Relaxed structures: In0.875Ga0.125P/GaAs on GaAs(001)

Each layer is strained to the substrate's lattice, and an alloy is one quasirandom cell.

A superlattice of the two layers (As24Ga27In21P24), relaxed in r2SCAN:
96
Lattice="7.9917 0 0 0 7.9917 0 0 0 35.001" pbc="T T T"
In 0.004 0.003 0.721
In 3.991 0.003 0.728
In 0.003 3.991 0.723
Ga 3.992 3.992 0.729
P 5.895 3.991 2.137
P 5.997 0.005 2.234
P 2.095 3.984 2.155
P 1.995 0.014 2.253
In 5.977 2.021 3.73
In 2.013 5.972 3.724
In 5.977 5.971 3.713
In 2.015 2.022 3.769
P 7.985 5.981 5.234
P 4.019 2 5.303
P 7.969 2.009 5.278
P 4 5.992 5.258
In 4.022 4.017 6.804
In 7.964 4.016 6.8
In 4.02 7.97 6.805
In 7.963 7.969 6.802
P 2.006 0.001 8.3
P 1.998 3.996 8.276
P 5.993 4.095 8.378
P 5.979 7.888 8.401
In 2.023 2.014 9.81
In 5.975 2.011 9.809
In 2.018 5.979 9.809
Ga 5.977 5.975 9.812
P 7.893 5.993 11.19
P 0.003 1.993 11.288
P 4.095 5.901 11.279
P 4 2.095 11.378
Ga 4.02 4.019 12.749
In 7.975 4.02 12.759
In 4.017 7.969 12.759
In 7.971 7.963 12.762
P 2.104 4.025 14.152
P 5.893 4.004 14.196
P 1.999 7.972 14.259
P 5.993 7.987 14.304
In 2.02 2.029 15.725
In 5.974 2.028 15.771
In 2.02 5.969 15.769
In 5.973 5.967 15.784
P 0.013 2.022 17.279
P 3.984 2.006 17.322
P 0.005 5.972 17.298
P 3.992 5.988 17.342
Ga 0.004 0.005 18.577
Ga 3.992 0.005 18.615
Ga 0.005 3.993 18.613
Ga 3.992 3.993 18.631
As 1.989 0.002 20.017
As 6.003 0.004 20.009
As 1.994 3.994 20.036
As 5.999 3.993 20.027
Ga 1.994 1.995 21.436
Ga 5.997 1.995 21.431
Ga 1.994 5.997 21.432
Ga 5.997 5.997 21.426
As 3.997 1.995 22.843
As 7.991 1.997 22.849
As 3.997 5.996 22.84
As 7.99 5.995 22.846
Ga -0.001 0 24.258
Ga 3.996 0 24.257
Ga -0.001 3.996 24.257
Ga 3.996 3.996 24.255
As 1.997 0 25.669
As 5.994 0 25.669
As 1.996 3.996 25.671
As 5.995 3.996 25.672
Ga 1.995 1.995 27.084
Ga 5.996 1.995 27.084
Ga 1.995 5.996 27.084
Ga 5.996 5.996 27.085
As 0 1.99 28.505
As 3.996 1.995 28.49
As 0 6.002 28.505
As 3.996 5.996 28.49
Ga -0.001 -0.001 29.94
Ga 3.996 0 29.905
Ga 3.996 3.996 29.894
Ga 7.991 3.996 29.905
As 2.003 3.996 31.304
As 5.988 3.996 31.306
As 2.021 7.991 31.341
As 5.971 7.99 31.343
Ga 2.022 2.015 32.737
Ga 5.969 2.016 32.74
Ga 2.022 5.975 32.738
Ga 5.97 5.976 32.743
As 0.002 1.999 34.085
As 0.003 5.992 34.092
As 3.994 2.091 34.186
As 3.993 5.899 34.192
